Relaxed crystal structures

Ca3Ga2Sn3O12 (I41/acd), relaxed in r2SCAN:
{"group": "I4_1/acd", "origin": 2, "cell": {"a": 12.658, "c": 12.819}, "sites": [["Ca", "8b", 0, 0.25, 0.125], ["Ca", "16e", 0.1282, 0, 0.25], ["Ga", "16e", 0.3773, 0, 0.25], ["Sn", "8a", 0, 0.25, 0.375], ["Sn", "16c", 0, 0, 0], ["O", "32g", 0.0283, 0.0493, 0.6504], ["O", "32g", 0.058, 0.1515, 0.9762], ["O", "32g", 0.1495, 0.035, 0.448]]}

In2Ga4O9 (P-3c1), relaxed in r2SCAN:
{"group": "P-3c1", "cell": {"a": 5.158, "c": 13.838}, "sites": [["In", "4c", 0, 0, 0.1397], ["Ga", "4d", "1/3", "2/3", 0.019], ["Ga", "4d", "1/3", "2/3", 0.3108], ["O", "6f", 0.6785, 0, 0.25], ["O", "12g", 0.0295, 0.3876, 0.419]]}

In2Ga4O9 (C2/m), relaxed in r2SCAN:
{"group": "C2/m", "cell": {"a": 12.733, "b": 9.513, "c": 5.94, "beta": 102.67}, "sites": [["Ga", "4i", 0.096, 0, 0.7951], ["Ga", "8j", 0.0883, 0.3397, 0.7928], ["Ga", "4i", 0.3448, 0, 0.6893], ["In", "8j", 0.3459, 0.33, 0.6864], ["O", "4i", 0.163, 0, 0.0965], ["O", "8j", 0.1592, 0.3462, 0.0979], ["O", "4i", 0.4972, 0, 0.2579], ["O", "8j", 0.4816, 0.3329, 0.2505], ["O", "4i", 0.82, 0, 0.4225], ["O", "8j", 0.8323, 0.3436, 0.4382]]}

In2Ga4O9 (P-3c1), relaxed in PBEsol:
{"group": "P-3c1", "cell": {"a": 5.17, "c": 13.835}, "sites": [["In", "4c", 0, 0, 0.1394], ["Ga", "4d", "1/3", "2/3", 0.0193], ["Ga", "4d", "1/3", "2/3", 0.3105], ["O", "6f", 0.6798, 0, 0.25], ["O", "12g", 0.0303, 0.3882, 0.4189]]}

In2Ga4O9 (C2/m), relaxed in PBEsol:
{"group": "C2/m", "cell": {"a": 12.756, "b": 9.526, "c": 5.937, "beta": 102.6}, "sites": [["Ga", "4i", 0.0958, 0, 0.7954], ["Ga", "8j", 0.0881, 0.3396, 0.7932], ["Ga", "4i", 0.3447, 0, 0.6888], ["In", "8j", 0.3458, 0.33, 0.6865], ["O", "4i", 0.1644, 0, 0.0968], ["O", "8j", 0.1601, 0.3461, 0.0984], ["O", "4i", 0.4972, 0, 0.2578], ["O", "8j", 0.482, 0.333, 0.2505], ["O", "4i", 0.8201, 0, 0.4233], ["O", "8j", 0.8322, 0.3436, 0.4386]]}
